Relaxed structures: P21/m MoTe2(001) on R-3m RbNdO2(0001)

1 cell of MoTe2(001) on 2 of RbNdO2(0001), with [010] along [11-20]; the film is strained by +3.9% and −0.6% in the plane and −2.6% along its normal. The learned potential PET-MAD placed the film on the substrate, for up to three pairs of terminations. DFT then relaxed up to 6 Å on each side of the interface, with the rest of the substrate held and the rest of the film rigid, and the same atoms of each slab alone.

The interface (4 Mo, 6 Nd, 12 O, 6 Rb and 8 Te atoms), relaxed in r2SCAN+rVV10:
36
Lattice="-1.8169 3.147 0 -5.4508 -3.147 0 0 0 46.08" pbc="T T F"
Rb -3.839 -0.118 6.706
O -1.933 -1.114 8.5
O -5.401 -1.018 8.694
Nd -1.825 1.049 9.647
Nd -3.653 -2.105 9.908
O -0.07 -0.039 10.991
O -3.596 0.025 11.085
Rb -5.451 -1.049 13.056
Rb -1.817 -1.049 13.056
O -3.634 -2.098 15.122
O -1.817 1.049 15.122
Nd -3.634 0 16.316
Nd 0 0 16.316
O -5.451 -1.049 17.51
O -1.817 -1.049 17.51
Rb -3.634 -2.098 19.576
Rb -1.817 1.049 19.576
O -3.673 -0.024 21.566
O -7.213 0.031 21.652
Nd -3.625 2.102 22.725
Nd -5.458 -1.054 22.942
O -1.881 1.011 23.883
O -3.537 -2.043 24.028
Rb -3.472 0.095 25.873
Te -6.327 -1.546 28.569
Te -2.732 -1.569 29.19
Mo -4.896 -2.818 30.494
Mo -2.3 0.779 30.715
Te -4.473 -0.475 32.022
Te -0.859 -0.486 32.634
Te -3.355 -1.933 35.426
Te -1.498 1.237 36.05
Mo -4.8 -0.672 37.349
Mo -3.745 2.031 37.55
Te -7.035 0.128 38.893
Te -3.377 0.148 39.476

The slab of R-3m RbNdO2(0001) alone (6 Nd, 12 O and 6 Rb atoms), relaxed in r2SCAN+rVV10:
24
Lattice="-1.8169 3.147 0 -5.4508 -3.147 0 0 0 33.6" pbc="T T F"
Rb -3.839 -0.118 7.189
O -1.933 -1.114 8.983
O -5.401 -1.018 9.177
Nd -1.825 1.049 10.13
Nd -3.653 -2.105 10.391
O -0.07 -0.039 11.474
O -3.596 0.025 11.568
Rb -5.451 -1.049 13.54
Rb -1.817 -1.049 13.54
O -3.634 -2.098 15.605
O -1.817 1.049 15.605
Nd -3.634 0 16.799
Nd 0 0 16.799
O -5.451 -1.049 17.993
O -1.817 -1.049 17.993
Rb -3.634 -2.098 20.059
Rb -1.817 1.049 20.059
O -3.677 -0.026 22.084
O -7.205 0.035 22.17
Nd -3.62 2.105 23.207
Nd -5.46 -1.056 23.427
O -1.88 1.012 24.415
O -5.341 1.112 24.586
Rb -3.471 0.093 26.276

The strained slab of P21/m MoTe2(001) alone (4 Mo and 8 Te atoms), relaxed in r2SCAN+rVV10:
12
Lattice="-1.8169 3.147 0 -5.4508 -3.147 0 0 0 24" pbc="T T F"
Te -6.27 -1.512 6.564
Te -2.661 -1.527 7.155
Mo -4.831 -2.78 8.477
Mo -2.239 0.812 8.714
Te -4.409 -0.44 9.991
Te -0.791 -0.451 10.627
Te -3.292 -1.888 13.359
Te -1.434 1.282 13.983
Mo -4.736 -0.627 15.282
Mo -1.864 -1.071 15.483
Te -5.154 -2.974 16.827
Te -3.314 0.193 17.409

The interface (4 Mo, 6 Nd, 12 O, 6 Rb and 8 Te atoms), relaxed in r2SCAN+rVV10:
36
Lattice="-1.8169 3.147 0 -5.4508 -3.147 0 0 0 46.08" pbc="T T F"
Rb -3.839 -0.118 6.704
O -1.933 -1.114 8.498
O -5.401 -1.018 8.692
Nd -1.825 1.049 9.645
Nd -3.653 -2.105 9.906
O -0.07 -0.039 10.989
O -3.596 0.025 11.083
Rb -5.451 -1.049 13.054
Rb -1.817 -1.049 13.054
O -3.634 -2.098 15.12
O -1.817 1.049 15.12
Nd -3.634 0 16.314
Nd 0 0 16.314
O -5.451 -1.049 17.508
O -1.817 -1.049 17.508
Rb -3.634 -2.098 19.574
Rb -1.817 1.049 19.574
O -7.207 0.03 21.65
O -3.668 -0.024 21.563
Nd -3.619 2.101 22.722
Nd -5.452 -1.055 22.94
O -1.874 1.011 23.879
O -5.347 1.103 24.025
Rb -3.457 0.09 25.87
Te -6.28 -1.559 28.565
Te -4.509 1.564 29.185
Mo -6.67 0.315 30.493
Mo -2.257 0.765 30.706
Te -4.427 -0.489 32.018
Te -2.645 2.639 32.627
Te -5.568 0.961 35.432
Te -1.902 0.976 36.053
Mo -5.198 -0.928 37.35
Mo -4.143 1.778 37.559
Te -1.988 3.022 38.89
Te -3.779 -0.107 39.487

The strained slab of P21/m MoTe2(001) alone (4 Mo and 8 Te atoms), relaxed in r2SCAN+rVV10:
12
Lattice="-1.8169 3.147 0 -5.4508 -3.147 0 0 0 24" pbc="T T F"
Te -6.304 -1.575 6.561
Te -4.523 1.552 7.148
Mo -6.688 0.302 8.479
Mo -2.282 0.746 8.702
Te -4.448 -0.504 9.993
Te -2.669 2.62 10.619
Te -5.655 0.897 13.356
Te -1.989 0.912 13.977
Mo -5.285 -0.992 15.274
Mo -4.231 1.714 15.483
Te -2.075 2.959 16.814
Te -3.867 -0.17 17.411
